Relaxed structures: P3121 Se(10-10) on Fd-3m Si(110)

6 cells of Se(10-10) on 6 of Si(110), with [1-21-6] along [001]; the film is strained by +0.0% and −3.9% in the plane and +3.2% along its normal. The learned potential PET-MAD placed the film on the substrate, for up to three pairs of terminations. DFT then relaxed up to 6 Å on each side of the interface, with the rest of the substrate held and the rest of the film rigid, and the same atoms of each slab alone.

The interface (H12Se108Si144), relaxed in r2SCAN+rVV10:
264
Lattice="0 10.862 0 -11.5209 -5.431 0 0 0 60.48" pbc="T T F"
H -11.513 -3.208 7.26
H -7.673 -3.208 7.26
H -9.589 -0.851 7.26
H -5.749 -0.851 7.26
H -1.909 -0.851 7.26
H -11.513 2.223 7.26
H -7.673 2.223 7.26
H -3.832 2.223 7.26
H -9.589 4.58 7.26
H -5.749 4.58 7.26
H -1.909 4.58 7.26
H -3.832 7.654 7.26
Si -11.513 -4.076 8.477
Si -9.593 0.02 8.475
Si -5.753 0.02 8.475
Si -1.913 0.02 8.475
Si -11.513 1.355 8.477
Si -7.672 1.355 8.477
Si -3.832 1.355 8.477
Si -9.593 5.451 8.475
Si -5.753 5.451 8.475
Si -1.913 5.451 8.475
Si -7.672 6.786 8.477
Si -3.832 6.786 8.477
Si -11.515 -2.708 10.376
Si -7.675 -2.708 10.376
Si -9.594 -1.354 10.375
Si -5.754 -1.354 10.375
Si -11.515 2.723 10.376
Si -7.675 2.723 10.376
Si -3.834 2.723 10.376
Si -9.594 4.077 10.375
Si -5.754 4.077 10.375
Si -1.914 4.077 10.375
Si -3.834 8.154 10.376
Si -1.914 9.508 10.375
Si -11.517 -4.072 12.288
Si -9.599 0.004 12.29
Si -5.758 0.004 12.29
Si -1.918 0.004 12.29
Si -11.517 1.359 12.288
Si -7.677 1.359 12.288
Si -3.836 1.359 12.288
Si -9.599 5.435 12.29
Si -5.758 5.435 12.29
Si -1.918 5.435 12.29
Si -7.677 6.79 12.288
Si -3.836 6.79 12.288
Si -7.681 -2.716 14.203
Si -9.601 -1.358 14.203
Si -5.76 -1.358 14.203
Si -7.681 2.715 14.203
Si -3.84 2.715 14.203
Si 0 2.716 14.203
Si -9.601 4.073 14.203
Si -5.76 4.073 14.203
Si -1.92 4.073 14.203
Si -3.84 8.146 14.203
Si 0 8.146 14.203
Si -1.92 9.504 14.203
Si -9.601 0 16.123
Si -5.76 0 16.123
Si -1.92 0 16.123
Si -7.681 1.358 16.123
Si -3.84 1.358 16.123
Si 0 1.358 16.123
Si -9.601 5.431 16.123
Si -5.76 5.431 16.123
Si -1.92 5.431 16.123
Si -7.681 6.789 16.123
Si -3.84 6.789 16.123
Si 0 6.789 16.123
Si -7.681 -2.716 18.043
Si -9.601 -1.358 18.043
Si -5.76 -1.358 18.043
Si -7.681 2.715 18.043
Si -3.84 2.715 18.043
Si 0 2.716 18.043
Si -9.601 4.073 18.043
Si -5.76 4.073 18.043
Si -1.92 4.073 18.043
Si -3.84 8.146 18.043
Si 0 8.146 18.043
Si -1.92 9.504 18.043
Si -9.601 0 19.963
Si -5.76 0 19.963
Si -1.92 0 19.963
Si -7.681 1.358 19.963
Si -3.84 1.358 19.963
Si 0 1.358 19.963
Si -9.601 5.431 19.963
Si -5.76 5.431 19.963
Si -1.92 5.431 19.963
Si -7.681 6.789 19.963
Si -3.84 6.789 19.963
Si 0 6.789 19.963
Si -7.681 -2.716 21.884
Si -9.601 -1.358 21.884
Si -5.76 -1.358 21.884
Si -7.681 2.715 21.884
Si -3.84 2.715 21.884
Si 0 2.715 21.884
Si -9.601 4.073 21.884
Si -5.76 4.073 21.884
Si -1.92 4.073 21.884
Si -3.84 8.146 21.884
Si 0 8.146 21.884
Si -1.92 9.504 21.884
Si -9.601 0 23.804
Si -5.76 0 23.804
Si -1.92 0 23.804
Si -7.681 1.358 23.804
Si -3.84 1.358 23.804
Si 0 1.358 23.804
Si -9.601 5.431 23.804
Si -5.76 5.431 23.804
Si -1.92 5.431 23.804
Si -7.681 6.789 23.804
Si -3.84 6.789 23.804
Si 0 6.789 23.804
Si -9.599 -1.391 25.689
Si -5.759 -1.434 25.665
Si -7.673 2.779 25.662
Si -3.849 2.784 25.658
Si -0.023 2.756 25.697
Si -1.917 9.416 25.655
Si -7.677 -2.752 25.763
Si -11.514 2.658 25.81
Si -9.605 4.104 25.755
Si -5.762 4.149 25.786
Si -1.935 4.12 25.75
Si -3.842 8.069 25.795
Si -1.869 -0.004 27.446
Si -3.838 1.284 27.411
Si -5.761 -0.001 27.47
Si -7.707 1.337 27.466
Si -11.497 -4.065 27.563
Si -9.633 -0.016 27.564
Si -9.535 5.534 27.652
Si -1.995 5.33 27.787
Si -5.782 5.442 27.816
Si -0.05 6.707 27.811
Si -7.604 6.923 27.826
Si -3.828 6.814 27.852
Si -4.149 2.387 29.392
Si -7.855 2.578 29.409
Si -1.69 9.666 29.419
Si -9.586 4.107 29.479
Si -9.137 -0.954 29.629
Si -5.449 -0.988 29.556
Si -2.261 3.741 29.577
Si -5.898 3.847 29.596
Si -7.341 -2.395 29.709
Si -0.506 2.239 29.662
Si -11.454 2.741 29.692
Si -3.644 8.434 29.656
Se -8.621 0.937 30.857
Se -10.571 -2.085 31.033
Se -1.221 0.461 30.985
Se -4.836 0.796 30.955
Se -9.291 5.405 31.387
Se -2.454 4.923 31.527
Se -5.631 4.491 31.809
Se -7.283 -3.24 31.881
Se -3.555 7.853 31.909
Se -11.388 2.691 32.106
Se -7.826 3.915 32.508
Se -5.504 -1.904 32.663
Se -1.78 3.177 33.121
Se -7.328 0.532 33.58
Se -11.34 0.88 33.568
Se -9.358 -0.556 33.727
Se -3.638 2.547 34.274
Se -11.238 -4.322 34.495
Se -6.384 1.298 35.68
Se -4.365 6.153 35.934
Se -7.961 -3.099 36.013
Se -10.03 3.334 35.973
Se -0.709 4.459 35.954
Se -2.378 -0.275 36.075
Se -11.23 -3.239 36.436
Se -3.807 3.874 36.749
Se -5.582 -0.616 36.822
Se -9.393 1.25 36.898
Se -7.396 5.657 36.925
Se -1.684 8.443 36.877
Se -7.573 -1.504 37.728
Se -11.413 0.306 37.728
Se -1.812 1.211 37.728
Se -5.653 3.021 37.728
Se -9.493 4.832 37.728
Se -3.732 7.547 37.728
Se -10.103 -2.098 39.825
Se -4.342 0.618 39.825
Se -8.183 2.428 39.825
Se -2.422 5.143 39.825
Se -6.263 6.954 39.825
Se -0.502 9.669 39.825
Se -9.44 -4.201 40.683
Se -3.679 -1.485 40.683
Se -7.519 0.325 40.683
Se -11.36 2.135 40.683
Se -1.759 3.041 40.683
Se -5.599 4.851 40.683
Se -11.413 -5.125 41.584
Se -5.653 -2.409 41.584
Se -9.493 -0.599 41.584
Se -3.732 2.116 41.584
Se -7.573 3.927 41.584
Se -1.812 6.642 41.584
Se -8.183 -3.003 43.68
Se -2.422 -0.287 43.68
Se -6.263 1.523 43.68
Se -10.103 3.333 43.68
Se -0.502 4.238 43.68
Se -4.342 6.049 43.68
Se -11.36 -3.296 44.538
Se -5.599 -0.58 44.538
Se -9.44 1.23 44.538
Se -3.679 3.946 44.538
Se -7.519 5.756 44.538
Se -1.759 8.472 44.538
Se -7.573 -1.504 45.439
Se -11.413 0.306 45.439
Se -1.812 1.211 45.439
Se -5.653 3.021 45.439
Se -9.493 4.832 45.439
Se -3.732 7.547 45.439
Se -10.103 -2.098 47.536
Se -4.342 0.618 47.536
Se -8.183 2.428 47.536
Se -2.422 5.143 47.536
Se -6.263 6.954 47.536
Se -0.502 9.669 47.536
Se -9.44 -4.201 48.394
Se -3.679 -1.485 48.394
Se -7.519 0.325 48.394
Se -11.36 2.135 48.394
Se -1.759 3.041 48.394
Se -5.599 4.851 48.394
Se -11.437 -5.122 49.271
Se -5.677 -2.406 49.271
Se -9.517 -0.596 49.271
Se -3.757 2.119 49.271
Se -7.597 3.93 49.271
Se -1.837 6.645 49.271
Se -8.385 -3.093 51.512
Se -2.624 -0.378 51.512
Se -6.465 1.433 51.512
Se -10.305 3.243 51.512
Se -0.704 4.148 51.512
Se -4.544 5.959 51.512
Se -5.834 -0.638 52.468
Se -9.674 1.173 52.468
Se -0.074 2.078 52.468
Se -3.914 3.888 52.468
Se -7.754 5.699 52.468
Se -1.994 8.414 52.468
Se -7.837 -1.577 53.246
Se -2.076 1.139 53.246
Se -5.917 2.949 53.246
Se -9.757 4.759 53.246
Se -0.156 5.664 53.246
Se -3.996 7.475 53.246

The strained slab of P3121 Se(10-10) alone (Se108), relaxed in r2SCAN+rVV10:
108
Lattice="0 10.862 0 -11.5209 -5.431 0 0 0 34.56" pbc="T T F"
Se -9.748 -2.094 6.688
Se -3.989 0.622 6.686
Se -7.829 2.431 6.687
Se -2.069 5.147 6.687
Se -5.91 6.959 6.689
Se -0.147 9.672 6.687
Se -9.123 -4.198 7.553
Se -3.362 -1.482 7.552
Se -7.202 0.327 7.552
Se -11.043 2.138 7.553
Se -1.443 3.043 7.551
Se -5.282 4.854 7.553
Se -11.146 -5.117 8.427
Se -5.383 -2.4 8.428
Se -9.225 -0.59 8.427
Se -3.465 2.125 8.427
Se -7.305 3.935 8.427
Se -1.545 6.651 8.427
Se -8.087 -3.05 10.633
Se -2.327 -0.335 10.633
Se -6.167 1.475 10.633
Se -10.008 3.285 10.634
Se -0.406 4.191 10.633
Se -4.247 6.001 10.633
Se -11.278 -3.347 11.516
Se -5.518 -0.632 11.517
Se -9.358 1.178 11.517
Se -3.597 3.894 11.516
Se -7.438 5.705 11.517
Se -1.678 8.42 11.516
Se -7.553 -1.538 12.386
Se -11.394 0.272 12.386
Se -1.793 1.177 12.386
Se -5.633 2.987 12.386
Se -9.473 4.798 12.386
Se -3.713 7.513 12.386
Se -10.083 -2.132 14.483
Se -4.323 0.584 14.483
Se -8.163 2.394 14.483
Se -2.403 5.109 14.483
Se -6.243 6.92 14.483
Se -0.483 9.635 14.483
Se -9.42 -4.235 15.341
Se -3.66 -1.519 15.341
Se -7.5 0.291 15.341
Se -11.34 2.101 15.341
Se -1.739 3.006 15.341
Se -5.58 4.817 15.341
Se -11.394 -5.159 16.242
Se -5.633 -2.444 16.242
Se -9.473 -0.633 16.242
Se -3.713 2.082 16.242
Se -7.553 3.893 16.242
Se -1.793 6.608 16.242
Se -8.163 -3.037 18.338
Se -2.403 -0.322 18.338
Se -6.243 1.489 18.338
Se -10.083 3.299 18.338
Se -0.483 4.204 18.338
Se -4.323 6.015 18.338
Se -11.34 -3.33 19.196
Se -5.58 -0.614 19.196
Se -9.42 1.196 19.196
Se -3.66 3.912 19.196
Se -7.5 5.722 19.196
Se -1.739 8.437 19.196
Se -7.553 -1.538 20.097
Se -11.394 0.272 20.097
Se -1.793 1.177 20.097
Se -5.633 2.987 20.097
Se -9.473 4.798 20.097
Se -3.713 7.513 20.097
Se -10.083 -2.132 22.194
Se -4.323 0.584 22.194
Se -8.163 2.394 22.194
Se -2.403 5.109 22.194
Se -6.243 6.92 22.194
Se -0.483 9.635 22.194
Se -9.42 -4.235 23.052
Se -3.66 -1.519 23.052
Se -7.5 0.291 23.052
Se -11.34 2.101 23.052
Se -1.739 3.006 23.052
Se -5.58 4.817 23.052
Se -11.418 -5.156 23.929
Se -5.657 -2.44 23.929
Se -9.498 -0.63 23.929
Se -3.737 2.085 23.929
Se -7.578 3.896 23.929
Se -1.817 6.611 23.929
Se -8.365 -3.127 26.17
Se -2.605 -0.412 26.17
Se -6.445 1.399 26.17
Se -10.285 3.209 26.17
Se -0.685 4.114 26.17
Se -4.525 5.925 26.17
Se -5.815 -0.672 27.126
Se -9.655 1.139 27.126
Se -0.054 2.044 27.126
Se -3.894 3.854 27.126
Se -7.735 5.664 27.126
Se -1.974 8.38 27.126
Se -7.817 -1.611 27.904
Se -2.057 1.104 27.904
Se -5.897 2.915 27.904
Se -9.737 4.725 27.904
Se -0.137 5.63 27.904
Se -3.977 7.441 27.904
